Relaxed crystal structures

Mg3O2S (Immm), relaxed in r2SCAN+rVV10:
{"group": "Immm", "cell": {"a": 3.424, "b": 4.07, "c": 10.682}, "sites": [["Mg", "2a", 0, 0, 0], ["Mg", "4j", 0.5, 0, 0.2954], ["O", "4i", 0, 0, 0.1892], ["S", "2c", 0.5, 0.5, 0]]}

Mg3O2S (Pmc21), relaxed in r2SCAN+rVV10:
{"group": "Pmc2_1", "cell": {"a": 4.142, "b": 39.311, "c": 6.075}, "sites": [["Mg", "2a", 0, 0.0001, 0.0006], ["O", "2b", 0.5, 0.0001, 0.0005], ["Mg", "2b", 0.5, 0.0377, 0.2505], ["Mg", "2b", 0.5, 0.0378, 0.7506], ["O", "2a", 0, 0.0377, 0.2503], ["O", "2a", 0, 0.0377, 0.7507], ["Mg", "2a", 0, 0.0759, 0.0005], ["Mg", "2a", 0, 0.0752, 0.5007], ["O", "2b", 0.5, 0.0759, 0.0005], ["O", "2b", 0.5, 0.0753, 0.5006], ["Mg", "2b", 0.5, 0.113, 0.2502], ["Mg", "2b", 0.5, 0.1133, 0.7513], ["O", "2a", 0, 0.1131, 0.2487], ["O", "2a", 0, 0.1131, 0.7524], ["Mg", "2a", 0, 0.1539, 0], ["Mg", "2a", 0, 0.1494, 0.5008], ["O", "2b", 0.5, 0.1534, -0.0008], ["O", "2b", 0.5, 0.1499, 0.5008], ["Mg", "2b", 0.5, 0.1873, 0.256], ["Mg", "2b", 0.5, 0.1888, 0.744], ["O", "2a", 0, 0.1873, 0.2604], ["O", "2a", 0, 0.1876, 0.7412], ["Mg", "2a", 0, 0.2206, 0.5033], ["O", "2b", 0.5, 0.2244, 0.4902], ["S", "2b", 0.5, 0.2577, -0.021], ["Mg", "2b", 0.5, 0.269, 0.3637], ["S", "2a", 0, 0.2926, 0.4952], ["Mg", "2a", 0, 0.288, 0.903], ["S", "2a", 0, 0.3498, -0.0092], ["Mg", "2a", 0, 0.3526, 0.3905], ["S", "2b", 0.5, 0.381, 0.4928], ["Mg", "2b", 0.5, 0.3795, 0.8954], ["S", "2b", 0.5, 0.4401, -0.0086], ["Mg", "2b", 0.5, 0.441, 0.393], ["S", "2a", 0, 0.4702, 0.4918], ["Mg", "2a", 0, 0.4696, 0.8938]]}

Mg3O2S (C2/m), relaxed in r2SCAN+rVV10:
{"group": "C2/m", "cell": {"a": 12.687, "b": 4.188, "c": 36.045, "beta": 92.42}, "sites": [["O", "4i", 0.0868, 0, 0.0291], ["O", "4i", 0.4202, 0, 0.0291], ["O", "4i", 0.7535, 0, 0.0291], ["Mg", "4i", 0.2535, 0, 0.0291], ["Mg", "4i", 0.5868, 0, 0.0291], ["Mg", "4i", 0.9202, 0, 0.0291], ["Mg", "4i", 0.0936, 0, 0.0872], ["Mg", "4i", 0.4273, 0, 0.0873], ["Mg", "4i", 0.7605, 0, 0.0872], ["O", "4i", 0.2604, 0, 0.0871], ["O", "4i", 0.5938, 0, 0.0872], ["O", "4i", 0.9272, 0, 0.0873], ["O", "4i", 0.1007, 0, 0.1458], ["O", "4i", 0.4358, 0, 0.1455], ["O", "4i", 0.7658, 0, 0.1451], ["Mg", "4i", 0.2677, 0, 0.145], ["Mg", "4i", 0.6, 0, 0.1453], ["Mg", "4i", 0.9348, 0, 0.1457], ["Mg", "4i", 0.1099, 0, 0.2038], ["Mg", "4i", 0.4334, 0, 0.2051], ["Mg", "4i", 0.7794, 0, 0.2028], ["O", "4i", 0.2734, 0, 0.2012], ["O", "4i", 0.6081, 0, 0.2085], ["O", "4i", 0.9421, 0, 0.2031], ["Mg", "4i", 0.6023, 0, 0.2638], ["S", "4i", 0.4332, 0, 0.2887], ["S", "4i", 0.1669, 0, 0.2815], ["Mg", "4i", -0.0024, 0, 0.3203], ["Mg", "4i", 0.2849, 0, 0.3363], ["S", "4i", 0.1193, 0, 0.3775], ["S", "4i", 0.8444, 0, 0.3651], ["Mg", "4i", 0.6802, 0, 0.4071], ["Mg", "4i", 0.9619, 0, 0.4214], ["S", "4i", 0.7987, 0, 0.4634], ["S", "4i", 0.5222, 0, 0.4509], ["Mg", "4i", 0.36, 0, 0.4929]]}

Mg3O2S (C2/m), relaxed in r2SCAN+rVV10:
{"group": "C2/m", "cell": {"a": 73.812, "b": 4.143, "c": 6.609, "beta": 95.2}, "sites": [["S", "4i", 0.0172, 0, 0.817], ["Mg", "4i", 0.0161, 0, 0.192], ["Mg", "4i", 0.5311, 0, 0.7073], ["S", "4i", 0.5298, 0, 0.3329], ["S", "4i", 0.5627, 0, 0.8645], ["Mg", "4i", 0.5613, 0, 0.2385], ["Mg", "4i", 0.0768, 0, 0.7519], ["S", "4i", 0.0753, 0, 0.3776], ["S", "4i", 0.1086, 0, 0.9144], ["Mg", "4i", 0.1071, 0, 0.2946], ["S", "4i", 0.6206, 0, 0.4225], ["Mg", "4i", 0.6215, 0, 0.7887], ["Mg", "4i", 0.1464, 0, -0.0133], ["O", "4i", 0.6445, 0, -0.0405], ["O", "4i", 0.1553, 0, 0.2688], ["Mg", "4i", 0.6534, 0, 0.28], ["Mg", "4i", 0.1651, 0, 0.5607], ["O", "4i", 0.665, 0, 0.5667], ["O", "4i", 0.1712, 0, 0.8713], ["Mg", "4i", 0.6716, 0, 0.8701], ["Mg", "4i", 0.182, 0, 0.1847], ["O", "4i", 0.6818, 0, 0.1797], ["O", "4i", 0.1916, 0, 0.4928], ["Mg", "4i", 0.6913, 0, 0.491], ["Mg", "4i", 0.2002, 0, 0.8008], ["O", "4i", 0.7, 0, 0.8018], ["O", "4i", 0.209, 0, 0.1081], ["Mg", "4i", 0.7089, 0, 0.1082], ["Mg", "4i", 0.2184, 0, 0.4182], ["O", "4i", 0.7183, 0, 0.4178], ["O", "4i", 0.2274, 0, 0.7279], ["Mg", "4i", 0.7273, 0, 0.7279], ["Mg", "4i", 0.2364, 0, 0.0364], ["O", "4i", 0.7364, 0, 0.0364], ["O", "4i", 0.2455, 0, 0.3452], ["Mg", "4i", 0.7454, 0, 0.345]]}

Mg3O2S (P3), relaxed in r2SCAN+rVV10:
{"group": "P3", "cell": {"a": 6.113, "c": 27.174}, "sites": [["O", "1a", 0, 0, 0], ["O", "3d", 0.5102, 0, 0.0141], ["Mg", "1b", "1/3", "2/3", 0.0479], ["Mg", "3d", 0.8173, 0.6588, 0.0507], ["O", "1c", "2/3", "1/3", 0.1007], ["O", "3d", 0.1615, 0.3284, 0.0994], ["Mg", "1a", 0, 0, 0.139], ["Mg", "3d", 0.5016, -0.0013, 0.1385], ["O", "1b", "1/3", "2/3", 0.1877], ["O", "3d", 0.8342, 0.6671, 0.1884], ["Mg", "1c", "2/3", "1/3", 0.2269], ["Mg", "3d", 0.1663, 0.3336, 0.2272], ["O", "1a", 0, 0, 0.277], ["O", "3d", 0.4995, -0.0007, 0.2767], ["Mg", "1b", "1/3", "2/3", 0.3162], ["Mg", "3d", 0.8334, 0.6663, 0.3155], ["O", "1c", "2/3", "1/3", 0.3647], ["O", "3d", 0.1671, 0.3342, 0.3655], ["Mg", "1a", 0, 0, 0.4036], ["Mg", "3d", 0.5013, 0.0048, 0.4045], ["O", "1b", "1/3", "2/3", 0.4544], ["O", "3d", 0.8332, 0.6653, 0.4535], ["Mg", "1c", "2/3", "1/3", 0.5028], ["Mg", "3d", 0.1813, 0.3352, 0.491], ["S", "3d", 0.3509, 0.0106, 0.5631], ["Mg", "3d", 0.6657, -0.0041, 0.6213], ["S", "1a", 0, 0, 0.6738], ["S", "1b", "1/3", "2/3", 0.675], ["S", "1c", "2/3", "1/3", 0.6744], ["Mg", "3d", 0.3348, 0.0012, 0.734], ["S", "3d", 0.6668, -0.0005, 0.7871], ["Mg", "1a", 0, 0, 0.8467], ["Mg", "1b", "1/3", "2/3", 0.8469], ["Mg", "1c", "2/3", "1/3", 0.8464], ["S", "3d", 0.338, 0.003, 0.8997], ["Mg", "3d", 0.2878, 0.3043, 0.9593]]}

Mg3O2S (Pmmn), relaxed in r2SCAN+rVV10:
{"group": "Pmmn", "origin": 2, "cell": {"a": 3.304, "b": 4.042, "c": 10.938}, "sites": [["Mg", "2a", 0.25, 0.25, 0.0787], ["O", "2b", 0.25, 0.75, 0.0701], ["Mg", "2a", 0.25, 0.25, 0.8099], ["O", "2b", 0.25, 0.75, 0.8026], ["Mg", "2b", 0.25, 0.75, 0.6181], ["S", "2b", 0.25, 0.75, 0.3832]]}

Mg3O2S (Pmm2), relaxed in r2SCAN+rVV10:
{"group": "Pmm2", "cell": {"a": 4.107, "b": 44.912, "c": 5.954}, "sites": [["Mg", "1a", 0, 0, 0], ["Mg", "1a", 0, 0, 0.5], ["O", "1c", 0.5, 0, 0], ["O", "1c", 0.5, 0, 0.5], ["Mg", "2h", 0.5, 0.0332, 0.2499], ["Mg", "2h", 0.5, 0.0332, 0.7501], ["O", "2g", 0, 0.0332, 0.2501], ["O", "2g", 0, 0.0332, 0.7499], ["Mg", "2g", 0, 0.0664, 0.0001], ["Mg", "2g", 0, 0.0663, 0.4999], ["O", "2h", 0.5, 0.0663, -0.0001], ["O", "2h", 0.5, 0.0665, 0.5001], ["Mg", "2h", 0.5, 0.0997, 0.2498], ["Mg", "2h", 0.5, 0.0998, 0.7502], ["O", "2g", 0, 0.0996, 0.2503], ["O", "2g", 0, 0.0997, 0.7496], ["Mg", "2g", 0, 0.1326, -0.0006], ["Mg", "2g", 0, 0.1323, 0.5005], ["O", "2h", 0.5, 0.1323, -0.0002], ["O", "2h", 0.5, 0.1332, 0.5002], ["Mg", "2h", 0.5, 0.1667, 0.2452], ["Mg", "2h", 0.5, 0.1674, 0.755], ["O", "2g", 0, 0.1657, 0.252], ["O", "2g", 0, 0.1668, 0.7479], ["Mg", "2g", 0, 0.1985, 0.0082], ["Mg", "2g", 0, 0.1958, 0.4931], ["O", "2h", 0.5, 0.1969, 0.0004], ["O", "2h", 0.5, 0.2, 0.507], ["S", "2g", 0, 0.2458, 0.2469], ["Mg", "2h", 0.5, 0.2431, 0.4529], ["S", "2h", 0.5, 0.2839, 0.7367], ["Mg", "2g", 0, 0.2864, 0.9728], ["S", "2g", 0, 0.3287, 0.2367], ["Mg", "2h", 0.5, 0.3275, 0.4776], ["S", "2h", 0.5, 0.3707, 0.7361], ["Mg", "2g", 0, 0.3714, 0.977], ["S", "2g", 0, 0.4143, 0.2367], ["Mg", "2h", 0.5, 0.4139, 0.4772], ["S", "2h", 0.5, 0.4569, 0.7363], ["Mg", "2g", 0, 0.4571, 0.9769], ["S", "1b", 0, 0.5, 0.2366], ["Mg", "1d", 0.5, 0.5, 0.4771]]}

Mg3O2S (C2/m), relaxed in r2SCAN+rVV10:
{"group": "C2/m", "cell": {"a": 49.348, "b": 4.134, "c": 6.625, "beta": 88.39}, "sites": [["S", "4i", 0.5262, 0, 0.7994], ["Mg", "4i", 0.5236, 0, 0.1745], ["Mg", "4i", 0.0462, 0, 0.6677], ["S", "4i", 0.0435, 0, 0.2986], ["S", "4i", 0.0936, 0, 0.7892], ["Mg", "4i", 0.091, 0, 0.1704], ["S", "4i", 0.6112, 0, 0.2816], ["Mg", "4i", 0.6127, 0, 0.6461], ["Mg", "4i", 0.1496, 0, 0.8121], ["O", "4i", 0.647, 0, 0.787], ["O", "4i", 0.1629, 0, 0.0822], ["Mg", "4i", 0.6601, 0, 0.0959], ["Mg", "4i", 0.1775, 0, 0.361], ["O", "4i", 0.6774, 0, 0.367], ["O", "4i", 0.1866, 0, 0.6635], ["Mg", "4i", 0.6873, 0, 0.6615], ["Mg", "4i", 0.2028, 0, 0.9631], ["O", "4i", 0.7024, 0, 0.9585], ["O", "4i", 0.2171, 0, 0.258], ["Mg", "4i", 0.7166, 0, 0.2568], ["Mg", "4i", 0.2299, 0, 0.5544], ["O", "4i", 0.7295, 0, 0.5556], ["O", "4i", 0.2428, 0, 0.8511], ["Mg", "4i", 0.7426, 0, 0.8509]]}

Mg3O2S (C2/m), relaxed in r2SCAN+rVV10:
{"group": "C2/m", "cell": {"a": 71.256, "b": 4.159, "c": 6.672, "beta": 93.54}, "sites": [["S", "4i", 0.0168, 0, 0.2181], ["Mg", "4i", 0.0175, 0, 0.8445], ["Mg", "4i", 0.5308, 0, 0.3529], ["S", "4i", 0.5316, 0, 0.7249], ["S", "4i", 0.5633, 0, 0.2462], ["Mg", "4i", 0.5645, 0, 0.871], ["Mg", "4i", 0.0768, 0, 0.3891], ["S", "4i", 0.0794, 0, 0.7582], ["S", "4i", 0.1082, 0, 0.2438], ["Mg", "4i", 0.1147, 0, 0.8778], ["S", "4i", 0.6226, 0, 0.7145], ["Mg", "4i", 0.6209, 0, 0.3653], ["O", "4i", 0.1434, 0, 0.0043], ["Mg", "4i", 0.6445, 0, -0.0019], ["Mg", "4i", 0.1521, 0, 0.295], ["O", "4i", 0.6489, 0, 0.3013], ["O", "4i", 0.162, 0, 0.5863], ["Mg", "4i", 0.6605, 0, 0.5955], ["Mg", "4i", 0.1695, 0, 0.8906], ["O", "4i", 0.6705, 0, 0.9002], ["O", "4i", 0.1799, 0, 0.2048], ["Mg", "4i", 0.6808, 0, 0.2057], ["Mg", "4i", 0.1893, 0, 0.5113], ["O", "4i", 0.6892, 0, 0.5083], ["O", "4i", 0.1986, 0, 0.8168], ["Mg", "4i", 0.6985, 0, 0.8147], ["Mg", "4i", 0.2079, 0, 0.1207], ["O", "4i", 0.708, 0, 0.1219], ["O", "4i", 0.2173, 0, 0.4281], ["Mg", "4i", 0.7174, 0, 0.4291], ["Mg", "4i", 0.2266, 0, 0.7346], ["O", "4i", 0.7266, 0, 0.7344], ["O", "4i", 0.236, 0, 0.0407], ["Mg", "4i", 0.736, 0, 0.0405], ["Mg", "4i", 0.2453, 0, 0.3468], ["O", "4i", 0.7453, 0, 0.3468]]}

Mg3O2S (Cmcm), relaxed in r2SCAN+rVV10:
{"group": "Cmcm", "cell": {"a": 3.488, "b": 65.23, "c": 4.059}, "sites": [["Mg", "4c", 0, 0.0156, 0.25], ["Mg", "4c", 0, 0.1108, 0.25], ["Mg", "4c", 0, 0.2308, 0.25], ["Mg", "4c", 0, 0.3506, 0.25], ["Mg", "4c", 0, 0.469, 0.25], ["Mg", "4c", 0, 0.5627, 0.25], ["Mg", "4c", 0, 0.6829, 0.25], ["Mg", "4c", 0, 0.8027, 0.25], ["Mg", "4c", 0, 0.9221, 0.25], ["O", "4c", 0, 0.0794, 0.25], ["O", "4c", 0, 0.1999, 0.25], ["O", "4c", 0, 0.3197, 0.25], ["O", "4c", 0, 0.4383, 0.25], ["O", "4c", 0, 0.5314, 0.25], ["O", "4c", 0, 0.9846, 0.25], ["S", "4c", 0, 0.1497, 0.25], ["S", "4c", 0, 0.2696, 0.25], ["S", "4c", 0, 0.3893, 0.25]]}
